Relaxed structures from a DFT study of interstitial H in amorphous In-Ga-Zn oxide (In:Ga:Zn = 2:3:1)

They can include metastable forms and reference structures, such as a clean host or a free molecule. Learned potentials proposed many of the starting structures, and made any amorphous part.

A periodic cell (Ga36HIn24O102Zn12, charge +1), relaxed in HSE06:
175
Lattice="13.1329 0 0 0 13.1329 0 0 0 13.1329" pbc="T T T"
O 3.88 2.022 0.313
O 9.566 3.738 0.294
Ga 9.948 1.896 0.44
Ga 5.051 9.313 0.385
Ga 3.937 12.339 0.538
O 0.475 0.065 0.637
In 7.438 3.688 0.567
In 7.532 7.167 0.572
O 12.552 9.137 0.688
O 10.265 11.523 0.651
Ga 7.08 0.027 0.838
Ga 12.799 1.66 0.823
O 11.798 5.305 0.86
O 3.639 5.173 1.005
In 8.285 10.322 1.021
In 12.594 7.199 1.112
O 8.208 1.5 1.183
Zn 2.706 6.843 1.163
O 4.8 10.95 1.338
O 0.762 3.022 1.372
O 6.571 8.885 1.371
O 2.004 10.688 1.401
O 11.158 1.015 1.63
O 9.318 6.681 1.55
Ga 10.026 4.945 1.731
O 3.818 8.414 1.667
O 5.839 3.222 1.904
O 3.302 0.066 2.027
Ga 4.397 1.66 2.043
O 7.457 11.842 2.082
Ga 11.014 12.304 2.136
O 0.998 6.261 2.208
O 6.175 6.344 2.167
In 1.311 12.43 2.435
O 5.926 0.663 2.45
O 8.343 4.243 2.53
Zn 13.065 4.459 2.47
Ga 2.921 9.734 2.656
O 12.507 11.325 2.669
In 4.58 4.719 2.816
O 9.342 9.819 2.757
Zn 5.41 7.986 2.921
Zn 9.804 7.997 2.979
In 7.244 2.237 3.2
O 3.524 2.808 3.198
O 11.817 8.002 3.184
In 5.642 11.721 3.199
O 11.131 4.796 3.281
O 1.413 8.844 3.422
Ga 12.764 9.621 3.416
O 9.902 12.419 3.633
In 7.553 5.818 3.686
O 0.923 0.869 3.756
Ga 1.672 7.009 3.781
Ga 1.873 2.405 3.887
O 3.388 6.341 3.86
O 4.148 10.259 3.88
O 0.968 3.942 4.066
Ga 8.865 10.877 4.168
O 8.894 2.107 4.338
Zn 11.845 6.457 4.435
O 8.802 7.257 4.426
O 5.796 4.942 4.463
O 1.799 11.631 4.51
O 7.031 10.707 4.571
Ga 10.07 0.797 4.667
O 5.727 7.919 4.831
O 11.446 2.07 4.946
O 4.696 12.621 4.884
O 6.113 2.393 5.03
In 10.199 3.776 4.958
O 0.564 6.478 5.111
H 0.5 10.732 5.141
O 12.752 10.284 5.238
Ga 3.462 11.327 5.387
Ga 1.398 0.086 5.516
O 8.318 4.697 5.499
In 4.598 6.255 5.625
Ga 6.022 9.542 5.629
In 4.563 1.31 5.711
O 2.481 1.724 5.666
Ga 1.034 4.797 5.683
O 9.822 10.485 5.729
O 11.055 5.571 5.928
Ga 6.723 3.842 6.028
Zn 9.267 6.392 6.092
O 10.324 0.153 6.374
In 11.52 11.597 6.426
O 2.673 4.559 6.525
O 4.402 10.086 6.458
O 13.034 0.171 6.568
Ga 11.564 1.65 6.756
Zn 8.887 9.261 6.756
O 0.111 3.66 6.855
O 2.564 12.268 6.892
O 5.693 5.065 6.979
O 3.514 7.201 7.104
O 10.43 3.305 7.215
O 7.019 9.397 7.187
Zn 1.876 2.799 7.284
O 7.419 2.639 7.469
O 9.429 7.655 7.485
Ga 3.65 8.925 7.623
O 4.738 1.251 7.767
In 11.913 4.933 7.795
O 0.525 6.308 8.001
O 1.88 9.274 8.03
Zn 1.431 11.124 8.037
Ga 8.923 3.397 8.247
In 2.604 5.701 8.299
O 12.532 11.419 8.319
O 11.754 1.338 8.513
O 8.307 5.091 8.612
O 1.441 1.54 8.736
Ga 6.201 1.888 8.68
Ga 0.786 7.973 8.717
Ga 0.013 0.143 8.793
In 6.261 5.5 8.884
Ga 6.605 9.004 8.928
In 3.347 0.3 9.029
Ga 9.018 6.75 9.016
O 4.75 8.945 9.129
O 10.829 5.919 9.204
O 2.445 3.866 9.359
O 7.176 7.323 9.397
O 5.83 3.528 9.485
O 12.489 8.675 9.592
O 1.691 12.272 9.64
O 4.335 5.86 9.66
O 4.616 11.91 9.847
O 6.997 0.663 9.906
O 9.274 2.653 9.905
O 1.946 7.082 10.029
O 7.55 10.167 10.043
Ga 1.101 2.807 10.136
Ga 4.129 3.699 10.138
Zn 12.152 10.634 10.083
O 12.51 3.555 10.182
Ga 11.437 7.312 10.212
O 9.7 7.87 10.396
O 4.151 1.754 10.459
In 11.191 1.846 10.457
O 12.429 0.163 10.605
In 3.915 7.777 10.643
In 6.416 11.815 10.946
Ga 8.067 1.744 10.951
Ga 8.942 9.404 11.031
Ga 3.651 10.89 11.013
O 10.369 10.625 11.119
O 2.634 9.414 11.208
Ga 1.092 6.497 11.535
O 12.358 6.537 11.59
O 1.448 1.966 11.716
In 0.995 12.924 11.739
O 0.014 10.918 11.777
O 9.571 1.018 11.868
O 4.154 4.149 11.892
O 5.189 10.177 11.879
Zn 9.676 12.236 12.006
Ga 5.05 1.731 12.055
O 6.796 2.448 12.085
In 12.23 4.405 12.148
O 1.189 4.766 12.07
O 2.872 12.079 12.22
O 4.744 7.377 12.467
O 7.801 11.964 12.511
O 11.699 2.416 12.62
O 8.526 8.852 12.723
O 5.505 0.03 12.798
Ga 4.937 5.549 12.785
O 6.788 5.451 12.753
In 1.295 9.677 12.836
Zn 11.557 10.423 12.867
O 1.467 7.551 12.978
In 2.39 3.402 13.092

A periodic cell (Ga36HIn24O102Zn12, charge +1), relaxed in r2SCAN:
175
Lattice="13.1329 0 0 0 13.1329 0 0 0 13.1329" pbc="T T T"
O 3.889 2.006 0.303
O 9.582 3.753 0.288
Ga 5.03 9.325 0.341
Ga 9.983 1.899 0.438
O 12.515 9.091 0.453
Ga 3.943 12.323 0.537
O 0.468 0.049 0.621
In 7.448 3.676 0.569
In 7.535 7.175 0.551
O 10.282 11.584 0.683
Ga 7.101 0.022 0.864
Ga 12.824 1.657 0.851
O 11.792 5.333 0.864
O 3.658 5.156 0.997
In 8.279 10.322 1.006
O 8.242 1.501 1.187
Zn 2.74 6.834 1.177
In 12.622 7.244 1.171
O 6.565 8.897 1.336
O 4.864 10.96 1.316
O 0.802 3.012 1.421
O 2.02 10.668 1.393
O 11.181 1.036 1.665
Ga 10.046 4.938 1.741
O 9.227 6.654 1.738
O 3.833 8.413 1.667
O 5.851 3.211 1.904
O 3.336 0.056 2.048
Ga 4.419 1.664 2.036
O 7.526 11.86 2.142
O 1.022 6.236 2.228
O 6.195 6.345 2.155
Ga 11.056 12.309 2.2
O 5.955 0.668 2.445
In 1.317 12.411 2.432
Zn 13.06 4.473 2.465
O 8.374 4.19 2.59
Ga 2.915 9.715 2.67
O 9.333 9.809 2.724
In 4.63 4.726 2.817
O 12.531 11.298 2.758
Zn 5.439 8.018 2.874
Zn 9.853 8.037 3.097
In 7.304 2.233 3.209
O 3.537 2.799 3.216
O 11.868 8.023 3.186
In 5.622 11.742 3.192
O 11.15 4.766 3.279
O 1.45 8.817 3.471
O 0.85 0.886 3.719
In 7.626 5.895 3.664
Ga 12.845 9.673 3.718
O 9.966 12.415 3.73
Ga 1.848 2.392 3.822
Ga 1.705 6.988 3.805
O 3.404 6.277 3.869
O 4.15 10.264 3.881
O 0.888 3.891 4.097
Ga 8.793 10.897 4.095
Zn 11.892 6.53 4.45
O 8.898 2.035 4.458
O 5.872 4.971 4.462
O 6.972 10.708 4.538
O 1.841 11.706 4.47
O 8.794 7.38 4.594
Ga 10.089 0.743 4.838
O 5.723 7.932 4.773
In 10.185 3.76 4.908
O 4.711 12.63 4.911
O 11.421 2.022 5.043
O 6.136 2.413 5.005
O 0.605 6.446 5.146
Ga 3.438 11.352 5.379
Ga 1.362 0.087 5.49
O 8.349 4.709 5.478
O 12.684 9.97 5.484
In 4.538 1.364 5.634
O 2.451 1.735 5.64
In 4.646 6.28 5.612
Ga 5.955 9.562 5.592
O 9.674 10.341 5.627
Ga 1.055 4.753 5.687
O 11.122 5.581 5.885
Ga 6.733 3.865 6.007
Zn 9.299 6.281 6.182
Zn 8.75 8.91 6.378
In 11.436 11.228 6.38
O 4.368 10.115 6.46
O 10.152 12.93 6.48
O 13.054 0.399 6.592
O 2.65 4.508 6.564
Ga 12.006 2.123 6.776
O 0.099 3.582 6.932
O 2.537 12.308 6.922
O 5.677 5.05 6.987
O 3.488 7.192 7.064
O 6.981 9.245 7.104
O 10.489 3.46 7.233
H 10.413 0.346 7.263
Zn 2.02 2.747 7.342
O 7.471 2.658 7.437
O 9.522 7.619 7.493
Ga 3.639 8.916 7.605
O 4.721 1.359 7.715
In 11.908 5.076 7.814
O 0.528 6.303 8.009
O 1.883 9.274 8.042
Zn 1.432 11.13 8.059
Ga 8.953 3.445 8.241
O 11.418 1.257 8.327
In 2.635 5.703 8.326
O 12.549 11.448 8.287
O 8.316 5.138 8.546
Ga 12.962 0.198 8.57
Ga 6.231 1.904 8.639
O 1.376 1.442 8.743
Ga 0.797 7.983 8.739
In 3.399 0.247 8.93
In 6.266 5.524 8.894
Ga 6.627 9.009 8.884
Ga 9.031 6.786 9.04
O 4.768 8.932 9.082
O 2.461 3.781 9.298
O 10.82 5.923 9.31
O 7.198 7.34 9.429
O 5.867 3.532 9.487
O 12.497 8.71 9.599
O 4.339 5.868 9.676
O 4.694 11.907 9.788
O 2.002 12.017 9.77
O 7.012 0.686 9.865
O 9.269 2.724 9.917
O 1.961 7.068 10.026
O 7.54 10.17 10.032
Ga 1.105 2.757 10.138
O 12.514 3.516 10.121
Ga 4.149 3.654 10.119
Zn 12.168 10.667 10.076
Ga 11.449 7.359 10.265
O 12.512 0.238 10.43
O 4.151 1.724 10.436
In 11.165 1.851 10.407
O 9.716 7.918 10.407
In 3.935 7.861 10.663
Ga 3.449 11.003 10.832
Ga 8.053 1.765 10.927
Ga 8.944 9.446 11.021
In 6.361 11.748 11.001
O 2.567 9.428 11.146
O 10.363 10.687 11.101
Ga 1.125 6.496 11.558
O 12.389 6.535 11.595
O 1.46 1.965 11.733
In 1.017 12.952 11.693
O 9.578 1.034 11.846
O 5.066 10.144 11.816
O -0.001 11.008 11.755
O 4.148 4.138 11.867
Ga 5.052 1.697 12.036
O 1.187 4.739 12.038
Zn 9.66 12.261 12.024
O 6.792 2.438 12.09
In 12.21 4.418 12.123
O 2.867 12.093 12.248
O 4.769 7.37 12.472
O 7.801 11.926 12.543
O 11.726 2.407 12.616
O 6.807 5.438 12.731
O 8.564 8.839 12.714
O 5.528 0.014 12.796
Ga 4.946 5.537 12.75
In 1.287 9.696 12.797
Zn 11.551 10.506 12.864
O 1.521 7.545 12.997
In 2.41 3.417 13.104

A periodic cell (Ga36HIn24O102Zn12, charge +1), relaxed in HSE06:
175
Lattice="13.1329 0 0 0 13.1329 0 0 0 13.1329" pbc="T T T"
O 3.916 2.031 0.303
O 9.588 3.734 0.292
Ga 9.977 1.886 0.442
O 12.505 9.043 0.392
Ga 5.031 9.336 0.362
Ga 3.954 12.33 0.534
O 0.472 0.044 0.616
In 7.459 3.678 0.569
In 7.542 7.173 0.552
O 10.284 11.565 0.693
Ga 12.815 1.64 0.849
Ga 7.095 0.025 0.868
O 11.833 5.317 0.864
O 3.667 5.154 0.997
In 8.281 10.325 1.032
O 8.232 1.498 1.185
Zn 2.751 6.838 1.155
In 12.633 7.232 1.173
O 6.57 8.893 1.334
O 4.851 10.969 1.335
O 0.794 3.004 1.379
O 1.998 10.643 1.393
O 9.303 6.661 1.581
O 11.175 1.015 1.66
Ga 10.062 4.942 1.715
O 3.842 8.415 1.671
O 5.869 3.22 1.913
O 3.318 0.071 2.021
Ga 4.416 1.659 2.032
O 7.502 11.859 2.13
O 1.036 6.248 2.228
O 6.199 6.353 2.156
Ga 11.047 12.296 2.21
Zn 13.086 4.46 2.449
In 1.32 12.405 2.418
O 5.944 0.669 2.459
O 8.387 4.197 2.564
Ga 2.921 9.717 2.668
O 12.531 11.292 2.743
In 4.614 4.72 2.812
O 9.339 9.824 2.751
Zn 5.458 8.02 2.892
Zn 9.862 8.02 2.979
In 7.275 2.232 3.212
O 3.535 2.803 3.192
O 11.884 8.032 3.157
In 5.644 11.729 3.204
O 11.147 4.766 3.271
O 1.464 8.819 3.487
In 7.595 5.829 3.644
O 0.871 0.872 3.717
Ga 12.855 9.674 3.712
Ga 1.875 2.369 3.836
Ga 1.711 6.99 3.806
O 9.97 12.415 3.751
O 3.407 6.281 3.884
O 4.167 10.258 3.87
O 0.908 3.865 4.082
Ga 8.834 10.866 4.159
O 8.877 2.058 4.433
Zn 11.886 6.501 4.395
O 8.822 7.274 4.404
O 1.866 11.701 4.442
O 5.845 4.959 4.453
O 7.005 10.71 4.569
Ga 10.059 0.769 4.829
O 5.744 7.946 4.807
In 10.153 3.796 4.909
O 4.733 12.605 4.917
O 6.121 2.411 5.026
O 11.38 2.054 5.05
O 0.592 6.415 5.118
Ga 3.447 11.333 5.368
Ga 1.375 0.063 5.483
O 8.333 4.722 5.501
O 12.675 10.021 5.461
O 2.479 1.709 5.637
In 4.664 6.297 5.606
Ga 5.982 9.57 5.626
In 4.564 1.318 5.667
Ga 1.059 4.735 5.663
O 9.728 10.414 5.713
O 11.072 5.626 5.863
Ga 6.735 3.862 6.02
Zn 9.272 6.424 6.072
O 4.355 10.081 6.449
In 11.533 11.361 6.358
O 10.144 12.979 6.481
O 13.024 0.343 6.552
O 2.627 4.491 6.573
Zn 8.805 9.216 6.75
Ga 11.975 2.148 6.773
O 0.076 3.591 6.907
O 2.538 12.289 6.896
O 5.699 5.079 6.974
O 3.49 7.172 7.064
O 10.482 3.487 7.237
O 6.957 9.383 7.196
H 10.391 0.393 7.261
Zn 2.008 2.737 7.329
O 7.474 2.669 7.453
O 9.418 7.643 7.496
Ga 3.621 8.895 7.602
O 4.742 1.311 7.734
In 11.889 5.126 7.741
O 0.523 6.309 7.991
O 1.87 9.259 8.04
Zn 1.46 11.128 8.068
O 11.441 1.272 8.321
Ga 8.956 3.461 8.257
In 2.612 5.692 8.314
O 12.574 11.466 8.299
Ga 12.971 0.209 8.566
Ga 6.24 1.903 8.649
O 1.377 1.431 8.72
O 8.287 5.116 8.654
Ga 0.78 7.978 8.737
In 6.238 5.518 8.895
Ga 6.57 9.015 8.949
In 3.431 0.24 8.972
Ga 8.997 6.775 9.044
O 4.718 8.918 9.104
O 10.812 5.957 9.235
O 2.445 3.773 9.299
O 7.156 7.337 9.416
O 5.826 3.53 9.458
O 12.479 8.693 9.601
O 4.307 5.858 9.658
O 4.714 11.896 9.817
O 2.036 12.019 9.771
O 7.02 0.696 9.874
O 9.289 2.69 9.908
O 1.932 7.059 10.023
Ga 1.102 2.733 10.131
Ga 4.127 3.653 10.119
O 7.532 10.157 10.068
Zn 12.169 10.655 10.077
O 12.521 3.486 10.16
Ga 11.428 7.338 10.26
O 12.534 0.254 10.426
O 4.157 1.722 10.446
In 11.176 1.845 10.414
O 9.694 7.899 10.412
In 3.887 7.827 10.666
Ga 8.071 1.758 10.932
Ga 3.465 10.993 10.857
Ga 8.947 9.434 11.043
In 6.367 11.739 11.028
O 10.36 10.678 11.1
O 2.576 9.425 11.168
Ga 1.101 6.479 11.553
O 12.374 6.481 11.557
O 1.485 1.946 11.717
In 1.022 12.943 11.697
O 9.585 1.023 11.849
O 5.07 10.161 11.847
O 0.007 11.007 11.755
O 4.149 4.139 11.861
Ga 5.071 1.711 12.036
O 1.201 4.732 12.047
Zn 9.652 12.247 12.04
O 6.808 2.451 12.082
In 12.245 4.382 12.145
O 2.873 12.096 12.253
O 4.74 7.352 12.456
O 11.723 2.391 12.623
O 7.796 11.931 12.551
O 8.555 8.86 12.734
O 5.532 0.028 12.806
O 6.803 5.439 12.752
Ga 4.947 5.531 12.752
In 1.276 9.681 12.794
Zn 11.553 10.493 12.864
O 1.513 7.531 12.981
In 2.414 3.396 13.089

A periodic cell (Ga36HIn24O102Zn12, charge -1), relaxed in r2SCAN:
175
Lattice="13.1329 0 0 0 13.1329 0 0 0 13.1329" pbc="T T T"
In 2.42 3.408 0.011
O 3.873 1.97 0.329
O 9.6 3.74 0.295
Ga 5.021 9.315 0.345
O 12.482 9.036 0.362
Ga 9.983 1.893 0.475
In 7.537 7.176 0.546
Ga 3.971 12.344 0.526
O 0.466 0.039 0.63
In 7.459 3.689 0.584
O 10.302 11.578 0.598
Ga 7.103 0.036 0.869
Ga 12.83 1.647 0.881
O 11.841 5.313 0.885
In 8.232 10.324 0.912
O 3.626 5.147 0.983
O 8.238 1.505 1.207
Zn 2.724 6.835 1.181
In 12.581 7.259 1.216
O 6.55 8.877 1.333
O 4.839 10.954 1.309
O 1.99 10.646 1.352
O 0.821 2.98 1.482
O 9.354 6.684 1.489
O 11.185 1.017 1.678
Ga 10.045 4.958 1.731
O 3.81 8.418 1.656
O 5.837 3.211 1.908
O 3.33 0.029 2.054
Ga 4.408 1.639 2.058
O 6.138 6.332 2.139
O 7.468 11.821 2.094
Ga 11.048 12.253 2.133
O 1.012 6.265 2.217
In 1.303 12.375 2.412
O 5.948 0.66 2.461
O 8.352 4.234 2.542
Zn 13.053 4.486 2.485
O 9.319 9.787 2.58
Ga 2.871 9.716 2.65
O 12.513 11.273 2.733
In 4.567 4.716 2.811
Zn 5.363 7.976 2.935
Zn 9.852 8.023 2.941
In 7.259 2.238 3.229
O 3.502 2.792 3.185
O 11.86 8.049 3.213
In 5.588 11.714 3.184
O 11.138 4.796 3.284
O 1.403 8.864 3.49
O 9.827 12.408 3.518
O 0.813 0.855 3.694
In 7.508 5.822 3.684
Ga 1.799 2.38 3.772
O 3.409 6.398 3.785
Ga 1.677 7.04 3.787
Ga 12.795 9.717 3.821
O 4.108 10.238 3.858
Ga 8.737 10.835 3.972
O 0.959 3.942 4.065
O 8.835 7.217 4.32
O 8.898 2.054 4.386
O 1.832 11.667 4.423
O 5.772 4.914 4.469
Zn 11.856 6.505 4.452
O 6.926 10.647 4.472
Ga 10.115 0.727 4.588
O 5.726 7.863 4.841
O 11.431 2.064 4.934
O 4.683 12.639 4.882
In 10.184 3.779 4.954
O 6.125 2.381 5.054
O 0.584 6.472 5.114
Ga 1.324 0.026 5.438
O 9.615 10.299 5.449
Ga 3.447 11.327 5.36
O 8.318 4.715 5.492
O 2.432 1.719 5.577
Ga 6.052 9.495 5.634
O 12.633 10.136 5.553
In 4.501 1.353 5.681
Ga 1.193 4.814 5.658
In 4.517 6.188 5.656
O 11.035 5.613 5.91
Ga 6.741 3.841 6.044
Zn 9.245 6.486 6.036
O 10.464 13.125 6.256
O 2.879 4.78 6.36
O 4.418 10.108 6.437
In 11.209 11.175 6.566
O 0.096 0.647 6.7
Ga 11.461 1.568 6.736
O 2.531 12.303 6.849
O 0.246 3.783 6.886
O 5.74 5.069 6.998
Zn 1.372 2.28 7.147
Zn 8.97 9.498 7.052
O 10.463 3.324 7.195
O 3.588 7.232 7.197
O 7.023 9.455 7.21
O 9.345 7.682 7.449
O 7.484 2.642 7.465
Ga 3.678 8.97 7.631
O 4.773 1.277 7.741
In 11.947 5.003 7.739
O 0.551 6.347 7.99
O 1.917 9.313 8.048
H 10.144 10.425 7.991
Zn 1.456 11.168 8.03
Ga 8.968 3.433 8.261
In 2.616 5.658 8.279
O 12.665 11.537 8.338
O 11.5 1.28 8.529
O 8.328 5.11 8.631
Ga 12.991 0.218 8.734
Ga 6.246 1.895 8.661
Ga 0.846 8.002 8.724
O 1.408 1.418 8.903
In 6.282 5.524 8.907
Ga 6.608 9.027 8.936
In 3.429 0.296 9.017
Ga 9.038 6.779 8.989
O 4.763 8.991 9.147
O 10.852 5.945 9.171
O 2.461 3.857 9.384
O 7.189 7.35 9.438
O 5.873 3.524 9.49
O 12.54 8.712 9.595
O 4.354 5.824 9.71
O 4.732 11.919 9.797
O 2.062 12.012 9.775
O 7.04 0.691 9.894
O 9.289 2.744 9.953
O 1.976 7.058 10.026
O 7.564 10.19 10.04
Zn 12.181 10.666 10.038
Ga 4.159 3.712 10.129
Ga 1.145 2.825 10.197
O 12.536 3.542 10.182
Ga 11.485 7.333 10.184
O 9.75 7.894 10.36
O 4.165 1.754 10.461
In 11.191 1.878 10.507
O 12.5 0.223 10.589
In 3.927 7.814 10.65
Ga 3.492 10.99 10.831
Ga 8.075 1.781 10.947
Ga 8.982 9.428 10.968
In 6.39 11.773 11.002
O 10.384 10.678 11.063
O 2.613 9.419 11.158
Ga 1.123 6.486 11.545
O 12.39 6.499 11.533
O 0.035 10.984 11.733
In 1.054 12.944 11.726
O 1.472 1.983 11.782
O 5.102 10.169 11.836
O 9.586 1.046 11.879
O 4.238 4.064 11.918
Zn 9.689 12.265 11.963
Ga 5.059 1.765 12.062
O 6.815 2.456 12.107
O 1.217 4.743 12.077
In 12.234 4.424 12.153
O 2.909 12.111 12.235
O 4.761 7.354 12.469
O 7.827 11.966 12.521
O 8.506 8.84 12.636
O 11.743 2.419 12.667
O 6.813 5.438 12.73
O 5.546 0.051 12.805
Ga 4.957 5.53 12.77
In 1.28 9.653 12.766
Zn 11.563 10.488 12.803
O 1.527 7.532 12.978

A periodic cell (Ga36HIn24O102Zn12, charge -1), relaxed in HSE06:
175
Lattice="13.1329 0 0 0 13.1329 0 0 0 13.1329" pbc="T T T"
In 2.427 3.407 -0.001
O 3.908 2.018 0.333
O 9.589 3.73 0.315
O 12.481 9.005 0.328
Ga 5.012 9.312 0.349
Ga 9.97 1.889 0.473
Ga 3.98 12.344 0.518
O 0.467 0.056 0.629
In 7.462 3.695 0.602
In 7.547 7.177 0.565
O 10.303 11.561 0.604
Ga 7.099 0.035 0.881
Ga 12.816 1.656 0.865
O 11.832 5.335 0.873
In 8.221 10.318 0.916
O 3.644 5.157 0.997
O 8.229 1.497 1.209
Zn 2.716 6.833 1.171
In 12.572 7.261 1.233
O 6.546 8.873 1.314
O 1.969 10.642 1.339
O 4.819 10.952 1.319
O 0.789 3.013 1.416
O 9.356 6.683 1.49
O 11.179 1.01 1.657
Ga 10.05 4.959 1.729
O 3.803 8.421 1.655
O 5.859 3.217 1.931
O 3.319 0.045 2.021
Ga 4.406 1.637 2.058
O 7.448 11.811 2.09
Ga 11.038 12.258 2.133
O 1.004 6.281 2.221
O 6.152 6.342 2.155
In 1.302 12.387 2.396
O 5.94 0.659 2.475
O 8.363 4.236 2.55
Zn 13.072 4.476 2.484
Ga 2.86 9.724 2.636
O 9.282 9.783 2.589
O 12.506 11.281 2.721
In 4.571 4.714 2.816
Zn 5.351 7.968 2.941
Zn 9.84 8.024 2.946
In 7.24 2.23 3.244
O 3.505 2.803 3.163
O 11.853 8.055 3.207
In 5.579 11.708 3.183
O 11.146 4.779 3.276
O 1.399 8.868 3.486
O 9.818 12.409 3.518
O 0.85 0.864 3.697
In 7.507 5.8 3.683
Ga 1.847 2.374 3.829
O 3.406 6.396 3.795
Ga 1.683 7.049 3.787
Ga 12.799 9.734 3.814
O 4.097 10.238 3.845
Ga 8.719 10.841 3.972
O 0.984 3.929 4.066
O 8.821 7.196 4.31
O 8.874 2.041 4.389
Zn 11.867 6.491 4.433
O 1.818 11.659 4.378
O 5.768 4.92 4.467
O 6.91 10.658 4.478
Ga 10.085 0.717 4.607
O 11.397 2.053 4.938
In 10.176 3.769 4.943
O 5.708 7.877 4.852
O 4.668 12.626 4.872
O 6.1 2.382 5.072
O 0.588 6.463 5.1
Ga 3.424 11.313 5.335
Ga 1.323 0.008 5.427
O 8.319 4.694 5.487
O 12.603 10.152 5.537
O 9.59 10.326 5.457
O 2.469 1.71 5.592
Ga 1.212 4.816 5.649
Ga 6.032 9.506 5.638
In 4.527 1.303 5.728
In 4.522 6.194 5.657
O 11.03 5.604 5.888
Zn 9.246 6.477 6.022
Ga 6.743 3.835 6.051
O 10.466 13.117 6.264
O 2.888 4.794 6.362
O 4.393 10.099 6.426
In 11.195 11.167 6.574
O 0.101 0.66 6.687
Ga 11.459 1.559 6.737
O 2.499 12.272 6.789
O 0.264 3.799 6.883
O 5.764 5.089 6.986
Zn 8.942 9.486 7.026
Zn 1.366 2.271 7.138
O 10.467 3.326 7.192
O 3.59 7.229 7.196
O 6.998 9.473 7.217
O 9.309 7.675 7.437
O 7.486 2.647 7.477
Ga 3.674 8.964 7.631
In 11.954 5.018 7.698
O 4.785 1.243 7.776
O 0.562 6.351 7.983
H 10.175 10.42 7.991
Zn 1.472 11.173 8.031
O 1.917 9.309 8.053
Ga 8.979 3.434 8.266
In 2.616 5.658 8.273
O 12.682 11.552 8.348
O 11.52 1.291 8.531
Ga 13.004 0.227 8.738
Ga 6.256 1.9 8.676
O 8.328 5.099 8.662
Ga 0.847 7.999 8.723
O 1.426 1.417 8.899
In 6.281 5.522 8.896
Ga 6.601 9.02 8.938
Ga 9.032 6.775 8.979
In 3.453 0.327 9.1
O 10.86 5.959 9.117
O 4.756 8.985 9.15
O 2.465 3.866 9.389
O 7.181 7.342 9.419
O 5.857 3.534 9.475
O 12.538 8.696 9.594
O 4.353 5.831 9.688
O 4.749 11.932 9.832
O 2.095 12.019 9.766
O 7.048 0.707 9.907
O 9.306 2.731 9.95
O 1.974 7.061 10.027
Zn 12.183 10.655 10.033
Ga 4.16 3.744 10.137
O 7.563 10.166 10.054
Ga 1.155 2.82 10.195
O 12.553 3.527 10.212
Ga 11.482 7.314 10.17
O 9.747 7.873 10.357
O 4.182 1.782 10.488
In 11.204 1.883 10.507
O 12.524 0.246 10.59
In 3.913 7.808 10.642
Ga 3.499 10.994 10.846
Ga 8.09 1.786 10.955
Ga 8.987 9.407 10.977
In 6.401 11.747 11.014
O 10.38 10.665 11.066
O 2.625 9.424 11.174
Ga 1.117 6.485 11.54
O 12.394 6.465 11.497
O 0.039 10.984 11.734
In 1.051 12.943 11.738
O 1.497 1.979 11.774
O 9.59 1.038 11.88
O 4.23 4.108 11.916
O 5.099 10.191 11.858
Zn 9.68 12.253 11.978
Ga 5.087 1.776 12.075
O 6.833 2.477 12.109
O 1.233 4.752 12.087
In 12.271 4.413 12.174
O 2.913 12.133 12.229
O 4.748 7.362 12.454
O 7.818 11.957 12.529
O 8.513 8.838 12.648
O 11.727 2.428 12.659
O 5.552 0.064 12.824
O 6.813 5.448 12.767
Ga 4.96 5.549 12.784
In 1.272 9.643 12.758
Zn 11.56 10.471 12.801
O 1.528 7.532 12.966
